Relaxed structures: P-3m1 Rb2PtC2(10-10) on Fm-3m SrO(100)

1 cell of Rb2PtC2(10-10) on 2 of SrO(100), with [1-210] along [001]; the film is strained by −0.8% and −3.8% in the plane and +3.0% along its normal. The learned potential PET-MAD placed the film on the substrate, for up to three pairs of terminations. DFT then relaxed up to 6 Å on each side of the interface, with the rest of the substrate held and the rest of the film rigid, and the same atoms of each slab alone.

The interface (10 C, 14 O, 5 Pt, 10 Rb and 14 Sr atoms), relaxed in r2SCAN+rVV10:
53
Lattice="3.6408 3.6408 0 -3.6408 3.6408 0 0 0 53.76" pbc="T T F"
Sr 0 0 6.818
Sr 0 3.641 6.818
O -1.822 5.457 6.889
O 1.819 5.457 6.889
O -0.001 0.001 9.369
Sr -1.82 1.822 9.368
Sr 1.821 1.822 9.368
O -0.001 3.642 9.369
Sr 0 0 11.949
O -1.82 1.82 11.949
O 1.82 1.82 11.949
Sr 0 3.641 11.949
O 0 0 14.524
Sr -1.82 1.82 14.524
Sr 1.82 1.82 14.524
O 0 3.641 14.524
Sr 0 0 17.098
O -1.82 1.82 17.098
O 1.82 1.82 17.098
Sr 0 3.641 17.098
Sr 1.818 1.819 19.659
O -0.007 3.633 19.699
O 3.632 3.647 19.692
Sr 1.807 5.462 19.675
O -1.809 5.459 22.096
Sr -0.019 0.02 22.182
O 1.795 5.46 22.212
Sr -0.014 3.62 22.25
Rb 1.351 5.567 25.073
Pt 0.748 2.501 26.42
C -1.52 4.769 26.426
C -0.623 3.879 26.476
Rb -0.122 7.002 28.094
Rb -0.333 3.553 29.577
Pt 2.544 4.268 31.2
C 1.206 5.678 31.213
C 0.245 6.5 31.192
Rb -1.885 5.046 32.825
Rb 1.519 5.309 34.349
Pt 0.723 2.448 35.975
C -0.614 3.857 35.987
C -1.575 4.679 35.967
Rb -0.065 6.867 37.6
Rb -0.301 3.488 39.123
Pt 2.544 4.268 40.749
C 0.245 6.5 40.741
C 1.206 5.678 40.762
Rb -1.865 4.998 42.358
Rb 1.591 5.181 43.82
C -1.545 4.679 45.419
Pt 0.715 2.41 45.473
C -0.654 3.786 45.456
Rb 0.234 6.542 46.961

The strained slab of P-3m1 Rb2PtC2(10-10) alone (10 C, 5 Pt and 10 Rb atoms), relaxed in r2SCAN+rVV10:
25
Lattice="3.6408 3.6408 0 -3.6408 3.6408 0 0 0 35.84" pbc="T T F"
Rb 1.266 5.573 6.898
Pt 0.731 2.467 8.373
C -0.642 3.84 8.416
C -1.537 4.735 8.372
Rb -0.131 6.969 10.045
Rb -0.336 3.531 11.522
Pt 2.538 4.252 13.145
C 0.24 6.484 13.137
C 1.201 5.662 13.158
Rb -1.89 5.03 14.77
Rb 1.514 5.293 16.294
Pt 0.718 2.432 17.919
C -0.619 3.841 17.932
C -1.581 4.663 17.912
Rb -0.07 6.851 19.545
Rb -0.306 3.472 21.068
Pt 2.538 4.252 22.694
C 1.201 5.662 22.707
C 0.24 6.484 22.686
Rb -1.87 4.982 24.303
Rb 1.586 5.165 25.765
Pt 0.71 2.394 27.418
C -0.659 3.77 27.401
C -1.55 4.663 27.364
Rb 0.229 6.526 28.906
